Relaxed point defects in Zr7O11N2 (P1)

Each is one defect in a periodic cell, named by the atoms that it adds and removes. Nearby atoms may have rearranged, and its site needn't be the most stable one. Unless it was free, the lattice is the bulk crystal's, which may come from another functional.

O in place of one Zr atom (N8O45Zr27, charge -5, atomic moments summing to 0.7 μB), relaxed in r2SCAN:
80
Lattice="5.6534 -1.7177 -7.5084 5.6559 -7.7041 0.0214 -10.5046 -7.7316 -0.0682" pbc="T T T"
Zr 3.149 -9.437 -7.524
O 7.376 -8.046 -7.164
Zr 0.503 -11.684 -7.129
O -0.417 -8.218 -7.099
Zr 2.948 -4.013 -7.124
O 4.428 -13.375 -6.934
O 6.751 -5.548 -6.856
O 4.643 -10.785 -6.655
O 4.753 -8.168 -6.619
O -3.164 -7.996 -6.636
O -3.317 -10.818 -6.49
O 4.254 -5.606 -6.44
O 1.918 -13.17 -6.347
Zr -1.918 -14.322 -6.202
O 2.16 -8.157 -6.088
Zr 0.505 -6.699 -6.147
O -0.366 -15.763 -5.966
O 2.251 -10.682 -6.034
O 4.384 -3.108 -5.866
Zr -1.797 -9.482 -5.795
Zr 6.255 -9.387 -5.7
O 1.794 -3.324 -5.581
Zr 3.533 -12.209 -5.388
O -0.128 -10.735 -5.374
Zr 5.841 -4.435 -5.36
Zr -4.37 -7.169 -5.092
O -0.322 -13.425 -4.974
Zr 3.718 -7.082 -4.961
O 2.049 -5.907 -4.844
O 7.798 -8.313 -4.679
O -0.447 -5.497 -4.601
O -2.882 -13.32 -4.531
O -0.127 -8.175 -4.459
Zr 1.423 -9.617 -4.421
Zr -6.585 -9.459 -4.373
O -2.72 -8.269 -4.22
O -2.253 -10.669 -4.11
O 5.339 -8.133 -4.132
O 5.594 -10.607 -4.042
O 4.857 -5.602 -3.984
O -2.94 -5.775 -3.906
O 2.974 -10.955 -3.675
O -4.868 -10.889 -3.704
Zr 1.328 -4.432 -3.589
Zr -1.199 -12.323 -3.469
N -5.148 -8.292 -3.454
N 2.752 -8.318 -3.367
Zr -1.31 -6.962 -3.158
O 3.066 -3.318 -3.245
Zr -3.455 -15.017 -2.943
O 0.552 -10.695 -2.759
Zr -3.506 -9.597 -2.719
Zr 4.427 -9.473 -2.65
O -7.539 -8.664 -2.432
Zr -5.926 -12.171 -2.259
O -5.159 -5.606 -2.349
N 0.298 -6.183 -2.153
O 2.931 -5.584 -2.172
Zr -3.523 -4.458 -2.152
N -1.994 -13.782 -2.087
O -1.58 -8.57 -1.776
O -4.549 -13.619 -1.669
O -1.907 -11.169 -1.746
O 0.891 -3.65 -1.735
O 0.541 -1.042 -1.718
Zr -6.004 -7.408 -1.622
Zr 2.062 -7.234 -1.571
O -1.729 -3.433 -1.377
O -4.352 -11.08 -1.283
O -2.301 -6.015 -1.345
N -4.203 -8.504 -0.927
N 3.696 -8.495 -0.854
Zr -0.271 -10.284 -0.799
Zr -8.434 -9.975 -0.774
Zr -2.994 -12.626 -0.658
O 1.169 -8.833 -0.556
Zr -0.303 -4.887 -0.591
N -6.788 -11.391 -0.254
N -4.27 -3.818 -0.212
O -6.809 -8.753 -0.141

N in place of one Zr atom (N9O44Zr27, charge +1), loosely relaxed in r2SCAN:
80
Lattice="5.6534 -1.7177 -7.5084 5.6559 -7.7041 0.0214 -10.5046 -7.7316 -0.0682" pbc="T T T"
Zr 0.471 -11.674 -7.212
O 7.73 -8.27 -7.114
O 4.451 -13.397 -6.976
O -0.487 -8.283 -6.989
O 6.831 -5.722 -7.025
O 4.716 -10.801 -6.752
O 4.879 -8.231 -6.815
Zr 2.773 -4.415 -6.849
O -3.361 -10.931 -6.679
O -3.185 -7.982 -6.681
O 1.947 -13.18 -6.39
O 4.357 -5.745 -6.371
Zr -1.817 -14.437 -6.166
O 2.26 -10.683 -6.176
Zr 0.482 -6.748 -6.109
O 4.441 -3.277 -6.064
Zr -1.954 -9.609 -5.966
O 2.258 -8.143 -6.032
Zr 6.377 -9.363 -5.821
O -0.186 -15.9 -5.46
Zr 3.615 -12.153 -5.459
O -0.16 -10.631 -5.521
Zr 5.965 -4.489 -5.451
O 2.117 -3.127 -5.357
O -0.247 -13.434 -5.061
Zr -4.181 -7.069 -5.102
O 2.144 -5.678 -5.105
Zr 3.707 -7.139 -4.82
O -2.825 -13.379 -4.68
O -0.391 -5.532 -4.6
Zr 1.463 -9.616 -4.458
O 7.862 -8.31 -4.54
Zr 3.772 -2.083 -4.542
O -2.386 -10.871 -4.3
O 5.583 -10.747 -4.277
O -2.664 -8.373 -4.298
O 5.346 -8.268 -4.313
O 0.079 -8.085 -4.35
O -2.881 -5.804 -3.944
O 5.126 -5.751 -3.92
O 3.059 -10.986 -3.754
O -5.003 -10.87 -3.822
Zr -1.193 -12.423 -3.57
Zr 1.275 -4.576 -3.515
N 2.893 -8.36 -3.252
Zr -1.273 -7.001 -3.192
Zr 6.763 -7.004 -3.091
O 0.657 -10.595 -2.78
Zr -3.239 -9.788 -2.77
Zr 4.742 -9.713 -2.812
O 2.961 -2.998 -2.812
N -4.77 -8.398 -2.491
O 0.474 -13.201 -2.444
O 2.909 -5.575 -2.437
Zr -5.913 -12.095 -2.258
N -2.048 -13.901 -2.213
Zr -3.502 -4.397 -2.234
N 0.361 -6.15 -2.15
O 0.807 -1.019 -2.025
O -1.812 -11.225 -1.853
O 0.503 -3.522 -1.886
O -1.535 -8.582 -1.814
O -4.553 -13.514 -1.61
Zr 1.998 -7.266 -1.627
Zr -6.002 -7.109 -1.452
O -2.25 -5.922 -1.401
O -4.277 -11.019 -1.347
O -1.906 -3.148 -1.238
N -4.219 -8.385 -1.094
Zr -0.209 -10.299 -0.843
Zr 2.099 -2.517 -0.823
Zr -2.967 -12.593 -0.669
N 4.164 -7.648 -0.704
Zr -0.498 -4.838 -0.624
O -6.908 -8.814 -0.5
O 1.434 -8.939 -0.431
N -6.701 -11.505 -0.267
N -4.325 -3.95 -0.242
N 5.118 -7.592 -0.14
Zr -2.42 -7.686 -0.036

N in place of one Zr atom (N9O44Zr27, charge +3), loosely relaxed in r2SCAN:
80
Lattice="5.6534 -1.7177 -7.5084 5.6559 -7.7041 0.0214 -10.5046 -7.7316 -0.0682" pbc="T T T"
Zr 0.84 -17.075 -7.499
Zr 0.518 -11.626 -7.313
O 7.804 -8.447 -7.16
O 4.368 -13.412 -7.067
O -0.461 -8.305 -7.068
O 5.014 -8.308 -6.95
O 6.904 -5.792 -6.982
Zr 2.856 -4.479 -6.802
O -3.421 -10.803 -6.732
O 4.763 -10.826 -6.742
O -3.265 -8.152 -6.748
O 1.893 -13.235 -6.352
O 2.247 -10.675 -6.264
O 4.564 -3.12 -6.299
Zr -1.76 -14.429 -6.162
Zr 0.492 -6.724 -6.225
O 4.43 -5.703 -6.197
O 2.254 -8.082 -6.037
O -0.135 -16.015 -5.848
Zr -1.723 -9.564 -5.843
Zr 6.175 -9.454 -5.701
Zr 3.586 -12.165 -5.457
O -0.185 -10.935 -5.471
Zr 6.037 -4.518 -5.414
O 2.189 -3.08 -5.331
O 2.031 -5.642 -5.231
Zr -4.179 -7.07 -5.005
O -0.297 -13.73 -4.845
O -2.758 -13.316 -4.713
O -0.433 -5.594 -4.719
Zr 1.502 -9.568 -4.478
O -0.132 -8.258 -4.529
O 7.924 -8.24 -4.501
Zr 3.75 -2.063 -4.53
Zr 3.555 -6.891 -4.446
O -2.43 -10.855 -4.327
O -2.71 -8.394 -4.338
O 5.307 -8.199 -4.277
O 5.459 -10.74 -4.245
O -5.073 -10.894 -3.909
O -2.885 -5.834 -3.921
O 2.986 -11.041 -3.754
O 5.346 -5.714 -3.77
Zr -1.132 -12.314 -3.609
Zr 1.12 -4.643 -3.5
N 2.861 -8.477 -3.386
Zr -1.211 -6.995 -3.182
Zr 6.805 -7.026 -3.134
O 2.978 -5.505 -2.919
O 0.577 -10.604 -2.817
Zr -3.277 -9.745 -2.802
Zr 4.461 -9.627 -2.781
N -4.839 -8.344 -2.662
O 3.114 -2.808 -2.68
O 0.417 -13.155 -2.34
Zr -5.965 -12.134 -2.275
N -2.147 -13.839 -2.179
N 0.257 -5.996 -2.237
Zr -3.524 -4.406 -2.196
O -1.85 -11.206 -1.9
O 0.62 -3.445 -1.854
O -1.557 -8.596 -1.823
O 6.239 -8.54 -1.736
Zr -6.079 -7.127 -1.527
O -4.277 -11.077 -1.418
O -4.749 -13.662 -1.293
O -2.316 -5.928 -1.346
N -4.255 -8.365 -1.231
O -1.884 -3.245 -1.216
Zr -0.31 -10.269 -0.937
N 3.629 -7.95 -0.901
Zr 2.183 -2.596 -0.796
Zr -2.962 -12.552 -0.667
Zr -0.427 -4.872 -0.663
O -6.88 -8.825 -0.443
N 2.545 -7.78 -0.405
O 1.571 -8.724 -0.34
N -4.359 -3.771 -0.271
N -6.666 -11.538 -0.233
Zr -2.408 -7.584 -0.034

N in place of one Zr atom (N9O44Zr27, charge -1), loosely relaxed in r2SCAN:
80
Lattice="5.6534 -1.7177 -7.5084 5.6559 -7.7041 0.0214 -10.5046 -7.7316 -0.0682" pbc="T T T"
Zr 3.257 -9.41 -7.423
Zr 0.539 -11.644 -7.189
O 7.701 -8.162 -7.183
O -0.438 -8.35 -7.071
O 4.423 -13.459 -6.958
O 5.076 -8.386 -7.03
O 6.753 -5.545 -6.911
Zr 2.836 -4.448 -6.81
O 4.646 -10.878 -6.663
O -3.115 -10.777 -6.704
O -3.143 -7.972 -6.598
O 1.905 -13.183 -6.407
O 4.099 -6.044 -6.383
Zr -1.798 -14.417 -6.202
Zr 0.469 -6.778 -6.15
O 2.228 -10.698 -6.017
O -0.308 -15.887 -5.933
O 2.292 -8.127 -5.901
O 4.61 -3.424 -5.927
Zr -1.828 -9.425 -5.782
Zr 6.392 -9.333 -5.78
O -0.242 -10.735 -5.487
O 2.258 -2.953 -5.549
Zr 3.516 -12.272 -5.435
Zr -4.132 -11.928 -5.288
O 2.036 -5.575 -5.101
O -0.243 -13.474 -5.004
Zr -4.36 -7.181 -5.041
O -2.721 -13.363 -4.619
O 7.849 -8.262 -4.551
O -0.454 -5.571 -4.587
Zr 3.603 -6.902 -4.483
Zr 3.888 -1.966 -4.55
Zr 1.486 -9.595 -4.393
O -0.071 -8.184 -4.424
O 5.219 -8.246 -4.328
O -2.582 -10.857 -4.228
O 5.74 -10.715 -4.247
O -2.678 -8.336 -4.171
O 5.267 -5.688 -3.96
O -2.96 -5.831 -3.915
O 3.167 -11.029 -3.687
O -5.063 -10.859 -3.658
Zr -1.161 -12.385 -3.487
Zr 1.233 -4.587 -3.457
N -5.262 -8.332 -3.422
N 2.808 -8.436 -3.163
Zr -1.317 -6.973 -3.124
Zr 6.814 -6.986 -3.089
O 2.891 -3.126 -2.878
O 0.631 -10.658 -2.791
Zr 4.739 -9.734 -2.82
Zr -3.62 -9.538 -2.687
O 3.012 -5.781 -2.656
O 0.502 -13.233 -2.387
N -2.017 -13.924 -2.169
Zr -5.94 -12.127 -2.214
N 0.385 -6.109 -2.178
Zr -3.492 -4.399 -2.172
O 0.852 -1.031 -2.067
O -1.812 -11.241 -1.826
O 0.474 -3.513 -1.829
O -1.495 -8.542 -1.732
O -4.578 -13.568 -1.571
Zr -5.847 -7.328 -1.649
Zr 1.919 -7.309 -1.552
O -2.241 -5.907 -1.373
O -4.297 -11.051 -1.326
O -1.899 -3.103 -1.176
N -4.107 -8.419 -0.929
Zr -0.279 -10.292 -0.812
O -6.745 -8.97 -0.779
Zr 2.096 -2.473 -0.84
Zr -2.949 -12.641 -0.66
N 4.1 -7.818 -0.736
O 1.345 -8.934 -0.466
Zr -0.464 -4.831 -0.494
N -6.761 -11.559 -0.31
N 5.078 -7.828 -0.206
N -4.344 -3.931 -0.224

N in place of one Zr atom (N9O44Zr27, charge -3), loosely relaxed in r2SCAN:
80
Lattice="5.6534 -1.7177 -7.5084 5.6559 -7.7041 0.0214 -10.5046 -7.7316 -0.0682" pbc="T T T"
Zr 0.543 -11.641 -7.194
O -0.419 -8.237 -7.112
O 7.608 -8.19 -7.102
Zr 2.957 -4.007 -7.074
O 6.797 -5.668 -6.961
O 4.456 -13.385 -6.909
O 4.703 -10.782 -6.669
O 4.814 -8.135 -6.68
O -3.147 -8.026 -6.631
O -3.23 -10.906 -6.537
O 4.305 -5.603 -6.398
O 1.917 -13.197 -6.347
Zr -1.842 -14.373 -6.169
Zr 0.531 -6.701 -6.164
O 2.267 -10.702 -6.082
O 2.211 -8.156 -6.075
O -0.31 -15.805 -6.002
Zr -1.848 -9.494 -5.803
Zr 6.374 -9.359 -5.776
O 4.504 -3.131 -5.755
O -0.163 -10.697 -5.511
O 2.137 -3.046 -5.47
Zr 3.542 -12.216 -5.401
Zr 5.932 -4.474 -5.408
Zr -4.39 -7.185 -5.091
O -0.297 -13.469 -4.945
Zr 3.723 -7.138 -4.933
O 2.126 -5.789 -4.946
O -2.842 -13.229 -4.601
O -0.4 -5.538 -4.566
O -0.107 -8.181 -4.465
O 7.881 -8.188 -4.547
Zr 1.476 -9.595 -4.43
Zr 3.856 -1.827 -4.404
O 5.714 -10.738 -4.198
O -2.749 -8.263 -4.211
O 5.344 -8.274 -4.234
O -2.261 -10.644 -4.093
O -2.912 -5.78 -3.897
O 5.086 -5.771 -3.92
O -4.885 -10.976 -3.664
O 3.069 -10.948 -3.748
Zr -1.199 -12.322 -3.483
Zr 1.296 -4.611 -3.498
N -5.283 -8.343 -3.417
N 2.762 -8.296 -3.346
Zr -1.284 -6.999 -3.167
Zr 6.778 -6.941 -3.049
O 0.622 -10.664 -2.803
O 3.024 -2.969 -2.818
Zr 4.877 -9.68 -2.711
Zr -3.578 -9.579 -2.742
O 0.485 -13.235 -2.338
O 2.914 -5.508 -2.312
N -2.033 -13.908 -2.166
Zr -5.907 -12.096 -2.184
Zr -3.497 -4.41 -2.241
N 0.378 -6.173 -2.139
O 1.061 -0.991 -2.069
O -1.527 -8.587 -1.776
O 0.603 -3.528 -1.827
O -1.782 -11.282 -1.743
Zr -5.87 -7.287 -1.603
Zr 2.129 -7.243 -1.581
O -4.587 -13.561 -1.529
O -2.257 -6.001 -1.364
O -1.851 -3.432 -1.41
O -4.247 -11.039 -1.282
N -4.147 -8.432 -0.96
Zr -0.23 -10.288 -0.8
N 4.022 -8.31 -0.84
Zr 2.113 -2.443 -0.766
Zr -2.924 -12.661 -0.632
O -6.834 -8.815 -0.553
Zr -0.477 -4.855 -0.61
N -0.93 -1.558 -0.557
O 1.265 -8.834 -0.516
N -6.705 -11.449 -0.235
N -4.252 -3.81 -0.203
Zr -2.43 -7.729 -0.023

N in place of one Zr atom (N9O44Zr27, charge -5), loosely relaxed in r2SCAN:
80
Lattice="5.6534 -1.7177 -7.5084 5.6559 -7.7041 0.0214 -10.5046 -7.7316 -0.0682" pbc="T T T"
Zr 0.493 -11.676 -7.194
Zr 3.082 -3.962 -7.224
O -0.439 -8.215 -7.119
O 7.555 -8.15 -7.109
O 4.456 -13.373 -6.891
O 6.769 -5.625 -6.935
O 4.737 -10.781 -6.694
O 4.802 -8.16 -6.654
O -3.149 -7.997 -6.62
O 1.917 -13.18 -6.35
O -3.165 -10.854 -6.407
O 4.273 -5.612 -6.412
Zr -1.869 -14.335 -6.223
Zr 0.552 -6.671 -6.17
O 2.297 -10.697 -6.067
O 2.185 -8.154 -6.12
O -0.313 -15.752 -6.012
Zr -1.816 -9.414 -5.728
Zr 6.356 -9.352 -5.7
O 4.434 -3.106 -5.747
O -0.156 -10.646 -5.565
O 2.074 -3.076 -5.608
Zr 3.571 -12.2 -5.391
Zr 5.871 -4.429 -5.446
Zr 1.248 -14.859 -5.065
O -0.295 -13.401 -4.981
Zr 3.732 -7.13 -4.968
O 2.104 -5.848 -4.91
O -2.849 -13.193 -4.616
O 7.88 -8.168 -4.56
O -0.387 -5.519 -4.572
O -0.122 -8.187 -4.472
Zr 1.496 -9.581 -4.448
Zr 3.832 -1.791 -4.418
O 5.698 -10.699 -4.166
O -2.778 -8.237 -4.198
O 5.362 -8.21 -4.192
O -2.191 -10.592 -4.019
O 5.07 -5.719 -3.963
O -2.892 -5.766 -3.91
O -4.873 -10.938 -3.681
O 3.054 -10.947 -3.722
Zr -1.199 -12.319 -3.468
Zr 1.313 -4.6 -3.485
N -5.307 -8.324 -3.417
N 2.79 -8.314 -3.427
Zr -1.223 -6.968 -3.128
Zr 6.755 -6.881 -3.091
O 2.996 -3.03 -2.95
O 0.603 -10.708 -2.844
Zr -3.593 -9.55 -2.737
Zr 4.718 -9.658 -2.616
O 0.493 -13.278 -2.379
O 2.956 -5.548 -2.311
N -2.037 -13.889 -2.17
Zr -5.957 -12.051 -2.191
Zr -3.504 -4.428 -2.245
N 0.398 -6.174 -2.138
O 1.144 -0.929 -2.124
O -1.54 -8.61 -1.784
O 0.657 -3.551 -1.821
O -1.757 -11.3 -1.708
O -4.596 -13.526 -1.568
Zr -5.89 -7.291 -1.587
Zr 2.468 -7.392 -1.504
O -2.27 -6.069 -1.368
O -1.829 -3.575 -1.432
O -4.244 -11.028 -1.288
N -4.172 -8.438 -0.946
Zr -0.205 -10.278 -0.805
N 4.151 -8.401 -0.842
O 1.321 -8.871 -0.664
Zr 1.896 -2.241 -0.735
Zr -2.935 -12.652 -0.643
O -6.88 -8.821 -0.622
Zr -0.39 -4.913 -0.627
N -0.608 -1.661 -0.545
N -6.726 -11.417 -0.25
N -4.252 -3.827 -0.232
Zr -2.431 -7.741 -0.033

N in place of one Zr atom (N9O44Zr27, charge -7), loosely relaxed in r2SCAN:
80
Lattice="5.6534 -1.7177 -7.5084 5.6559 -7.7041 0.0214 -10.5046 -7.7316 -0.0682" pbc="T T T"
N 2.953 -11.685 -7.365
Zr 3.346 -9.518 -7.414
Zr 0.729 -11.686 -7.258
Zr 2.976 -3.951 -7.237
O 4.58 -13.662 -7.12
O -0.411 -8.388 -7.052
O 7.606 -8.26 -7.027
O 6.846 -5.7 -6.885
O 5.179 -10.512 -6.83
O -3.348 -10.843 -6.657
O -3.201 -8.179 -6.669
O 4.907 -7.97 -6.572
O 1.465 -13.527 -6.481
O 4.328 -5.473 -6.327
Zr -1.872 -14.422 -6.154
Zr 0.533 -6.739 -6.152
O -0.248 -15.888 -6.112
O 2.472 -11.06 -6.13
O 2.139 -8.212 -6.146
O 4.694 -2.979 -6.105
Zr -1.66 -9.454 -5.734
O 2.236 -2.987 -5.56
O -0.038 -10.79 -5.536
Zr 6.238 -9.367 -5.525
Zr 5.935 -4.511 -5.377
Zr 3.7 -7.239 -4.941
Zr -4.326 -7.116 -4.936
O 2.118 -5.846 -4.918
O -0.41 -13.639 -4.759
O -2.884 -13.256 -4.589
O -0.396 -5.662 -4.583
Zr 1.585 -9.688 -4.526
O -0.174 -8.306 -4.5
O 7.971 -8.175 -4.363
Zr 3.92 -1.878 -4.442
O -2.274 -10.736 -4.216
O -2.715 -8.315 -4.225
O 5.749 -10.704 -4.052
O 5.397 -8.159 -3.943
O -5.017 -10.979 -3.838
O 5.117 -5.742 -3.844
O -3.106 -5.911 -3.728
O 2.862 -10.943 -3.541
Zr 1.132 -4.737 -3.498
Zr -1.154 -12.297 -3.407
N -5.322 -8.366 -3.427
N 2.604 -8.232 -3.392
Zr -1.325 -6.917 -3.202
Zr -3.655 -14.602 -3.064
Zr 4.294 -9.622 -2.914
O 0.451 -10.81 -2.815
O 3.103 -2.899 -2.767
Zr -3.373 -9.53 -2.591
O 2.864 -5.523 -2.359
Zr -5.968 -12.13 -2.276
O -5.235 -5.541 -2.181
N -2.098 -13.728 -2.062
N 0.329 -6.183 -2.091
Zr -3.534 -4.475 -2.126
O -1.514 -8.559 -1.869
O -1.936 -11.088 -1.824
O 0.737 -3.573 -1.75
Zr -5.905 -7.365 -1.598
O 1.161 -0.759 -1.622
O -4.373 -11.074 -1.498
Zr 2.243 -7.32 -1.533
O -4.76 -13.709 -1.359
O -2.201 -5.988 -1.292
O -1.768 -3.41 -1.338
N 4.018 -8.432 -1.011
N -4.127 -8.237 -1.019
O 1.442 -9.066 -0.895
Zr 2.213 -2.566 -0.757
Zr -0.317 -10.269 -0.733
Zr -0.43 -4.871 -0.608
Zr -2.879 -12.368 -0.458
O -6.747 -8.926 -0.534
N -6.719 -11.568 -0.216
Zr -10.46 -7.729 -0.073
N -4.201 -3.793 -0.136

N in place of one Zr atom (N9O44Zr27, charge -2, atomic moments summing to 0.7 μB), loosely relaxed in r2SCAN:
80
Lattice="5.6534 -1.7177 -7.5084 5.6559 -7.7041 0.0214 -10.5046 -7.7316 -0.0682" pbc="T T T"
Zr 3.247 -9.41 -7.419
Zr 0.535 -11.641 -7.188
O -0.433 -8.345 -7.073
O 7.656 -8.152 -7.137
O 4.421 -13.455 -6.951
O 5.039 -8.382 -7.002
O 6.747 -5.536 -6.904
Zr 2.846 -4.389 -6.855
O 4.623 -10.88 -6.651
O -3.099 -10.773 -6.691
O -3.135 -7.968 -6.599
O 1.903 -13.184 -6.4
O 4.079 -6.034 -6.413
Zr -1.795 -14.433 -6.195
Zr 0.48 -6.762 -6.161
O 2.214 -10.697 -6.012
O -0.303 -15.894 -5.933
O 2.276 -8.118 -5.916
O 4.589 -3.466 -5.871
Zr -1.82 -9.414 -5.774
Zr 6.376 -9.329 -5.774
O 2.248 -2.933 -5.55
O -0.251 -10.742 -5.484
Zr 3.51 -12.27 -5.423
Zr -4.123 -11.921 -5.282
O 2.028 -5.546 -5.135
O -0.236 -13.479 -4.995
Zr -4.358 -7.189 -5.04
O -2.709 -13.356 -4.619
O -0.447 -5.565 -4.583
O 7.864 -8.252 -4.539
Zr 3.605 -6.873 -4.521
Zr 3.882 -1.972 -4.544
Zr 1.489 -9.588 -4.387
O -0.075 -8.187 -4.431
O 5.228 -8.223 -4.317
O -2.574 -10.851 -4.218
O 5.727 -10.699 -4.226
O -2.678 -8.335 -4.169
O 5.278 -5.685 -3.981
O -2.946 -5.835 -3.907
O 3.157 -11.022 -3.689
O -5.05 -10.855 -3.643
Zr -1.154 -12.38 -3.484
Zr 1.223 -4.6 -3.451
N -5.259 -8.331 -3.417
N 2.82 -8.431 -3.201
Zr -1.277 -6.972 -3.1
Zr 6.816 -6.983 -3.096
O 2.9 -3.102 -2.869
O 0.622 -10.668 -2.8
Zr 4.74 -9.701 -2.789
Zr -3.614 -9.531 -2.679
O 3 -5.738 -2.738
O 0.504 -13.239 -2.386
N -2.013 -13.921 -2.166
Zr -5.947 -12.131 -2.217
N 0.41 -6.113 -2.159
Zr -3.484 -4.407 -2.177
O 0.901 -1.037 -2.097
O -1.82 -11.246 -1.823
O 0.482 -3.504 -1.819
O -1.52 -8.554 -1.73
O -4.572 -13.55 -1.592
Zr -5.852 -7.327 -1.649
Zr 2.063 -7.338 -1.517
O -2.244 -5.924 -1.371
O -4.3 -11.042 -1.314
O -1.896 -3.152 -1.208
N -4.118 -8.418 -0.923
Zr -0.28 -10.29 -0.805
O -6.744 -8.967 -0.77
Zr 2.091 -2.467 -0.837
Zr -2.955 -12.64 -0.664
N 4.041 -7.945 -0.748
Zr -0.454 -4.844 -0.501
O 1.272 -8.931 -0.447
N -6.767 -11.568 -0.313
N 5.089 -7.924 -0.271
N -4.344 -3.929 -0.24

N in place of one Zr atom (N9O44Zr27, charge -4, atomic moments summing to 0.7 μB), loosely relaxed in r2SCAN:
80
Lattice="5.6534 -1.7177 -7.5084 5.6559 -7.7041 0.0214 -10.5046 -7.7316 -0.0682" pbc="T T T"
Zr 3.221 -9.452 -7.531
Zr 0.527 -11.648 -7.196
O -0.43 -8.226 -7.115
O 7.581 -8.172 -7.093
Zr 3.017 -3.965 -7.145
O 6.788 -5.65 -6.961
O 4.448 -13.381 -6.901
O 4.706 -10.785 -6.667
O 4.805 -8.147 -6.669
O -3.146 -8.017 -6.628
O -3.2 -10.901 -6.493
O 4.29 -5.607 -6.403
O 1.91 -13.197 -6.342
Zr -1.855 -14.369 -6.185
Zr 0.538 -6.687 -6.17
O 2.268 -10.705 -6.078
O 2.193 -8.154 -6.113
O -0.313 -15.792 -6.001
Zr -1.841 -9.475 -5.78
Zr 6.36 -9.368 -5.747
O 4.464 -3.13 -5.728
O -0.169 -10.691 -5.527
O 2.111 -3.06 -5.521
Zr 3.543 -12.212 -5.394
Zr 5.901 -4.461 -5.426
Zr -4.401 -7.183 -5.087
Zr 3.719 -7.14 -4.951
O -0.301 -13.454 -4.947
O 2.107 -5.823 -4.926
O -2.853 -13.221 -4.613
O -0.404 -5.535 -4.567
O -0.116 -8.185 -4.47
O 7.88 -8.181 -4.543
Zr 1.48 -9.584 -4.438
Zr 3.841 -1.811 -4.4
O 5.708 -10.727 -4.172
O -2.762 -8.26 -4.208
O 5.349 -8.251 -4.211
O -2.242 -10.631 -4.066
O -2.911 -5.781 -3.897
O 5.071 -5.753 -3.936
O -4.88 -10.966 -3.664
O 3.063 -10.952 -3.739
Zr -1.208 -12.327 -3.479
Zr 1.279 -4.636 -3.482
N -5.293 -8.336 -3.408
N 2.747 -8.292 -3.407
Zr -1.253 -6.992 -3.145
Zr 6.764 -6.928 -3.06
O 0.619 -10.672 -2.81
O 3.022 -2.969 -2.832
Zr 4.815 -9.666 -2.653
Zr -3.587 -9.57 -2.741
O 0.484 -13.243 -2.344
O 2.924 -5.518 -2.304
N -2.035 -13.905 -2.167
Zr -5.92 -12.086 -2.185
Zr -3.497 -4.414 -2.241
N 0.393 -6.183 -2.131
O 1.105 -0.977 -2.09
O -1.537 -8.601 -1.777
O 0.61 -3.529 -1.826
O -1.772 -11.292 -1.731
Zr -5.875 -7.283 -1.597
O -4.596 -13.554 -1.539
Zr 2.307 -7.326 -1.541
O -2.266 -6.033 -1.364
O -1.845 -3.493 -1.412
O -4.244 -11.037 -1.28
N -4.157 -8.435 -0.955
N 4.036 -8.384 -0.854
Zr -0.224 -10.285 -0.795
Zr 2.067 -2.399 -0.767
Zr -2.93 -12.661 -0.638
O -6.845 -8.809 -0.566
O 1.259 -8.828 -0.552
Zr -0.449 -4.887 -0.622
N -0.769 -1.576 -0.538
N -6.717 -11.433 -0.235
N -4.253 -3.805 -0.209

Zr in place of one O atom (N8O43Zr29, charge +2), loosely relaxed in r2SCAN:
80
Lattice="5.6534 -1.7177 -7.5084 5.6559 -7.7041 0.0214 -10.5046 -7.7316 -0.0682" pbc="T T T"
Zr 11.275 -9.421 -7.466
Zr 0.556 -11.672 -7.212
O -0.472 -8.229 -7.14
O 7.638 -8.189 -7.077
O 6.828 -5.675 -7.055
Zr 2.898 -4.031 -7.061
O 4.408 -13.398 -6.926
O 4.743 -8.057 -6.759
O -3.402 -10.793 -6.659
O -3.264 -8.152 -6.695
O 4.682 -10.777 -6.633
O 1.895 -13.245 -6.378
O 4.351 -5.536 -6.355
Zr -1.824 -14.377 -6.194
Zr 6.284 -9.394 -6.195
Zr 0.538 -6.7 -6.179
O -0.207 -15.87 -6.13
O 2.24 -10.74 -6.075
O 2.167 -8.196 -6.119
O 4.625 -3.038 -6.043
Zr -1.758 -9.451 -5.782
O -0.188 -10.796 -5.486
Zr 3.498 -12.247 -5.416
Zr 5.955 -4.526 -5.411
O 2.011 -3.117 -5.358
Zr 3.768 -7.204 -5.01
Zr -4.327 -7.127 -5.015
O 2.173 -5.902 -5.005
O -0.314 -13.57 -4.915
O -2.823 -13.195 -4.685
O -0.358 -5.414 -4.558
Zr -6.466 -9.595 -4.51
Zr 1.446 -9.608 -4.469
O -0.131 -8.199 -4.519
O 8.105 -8.112 -4.371
O 5.315 -8.642 -4.315
O -2.313 -10.66 -4.177
O -2.696 -8.246 -4.247
O 5.145 -5.89 -3.912
O -2.932 -5.776 -3.93
O -4.921 -11.026 -3.762
O 3.177 -10.947 -3.71
Zr -1.156 -12.27 -3.552
Zr 1.347 -2.038 -3.518
N -5.221 -8.362 -3.448
N 2.743 -8.293 -3.399
Zr 1.41 -4.911 -3.408
Zr -1.278 -6.994 -3.147
Zr 6.856 -6.872 -3.102
O 0.628 -10.663 -2.822
Zr -3.528 -9.6 -2.765
O 3.125 -3.03 -2.769
Zr 4.339 -9.503 -2.528
O 0.482 -13.248 -2.346
O 2.991 -5.614 -2.257
N -2.061 -13.857 -2.167
Zr -5.867 -12.152 -2.174
Zr -3.514 -4.43 -2.208
N 0.36 -6.23 -2.062
O 0.484 -3.458 -2.091
O -1.789 -11.249 -1.806
O -1.569 -8.589 -1.791
O 0.753 -0.853 -1.76
Zr -5.884 -7.29 -1.612
Zr 2.186 -7.347 -1.57
O -4.669 -13.701 -1.368
O -2.283 -5.979 -1.42
O -4.221 -11.106 -1.349
O -1.928 -3.368 -1.257
N -4.187 -8.468 -0.976
Zr -0.273 -10.298 -0.831
N 3.827 -8.452 -0.816
Zr 2.208 -2.541 -0.768
Zr -0.49 -4.812 -0.682
Zr -2.853 -12.599 -0.626
O -6.865 -8.836 -0.528
O 1.201 -8.825 -0.459
N -6.643 -11.499 -0.213
N -4.303 -3.786 -0.204
Zr -2.512 -7.722 -0.05
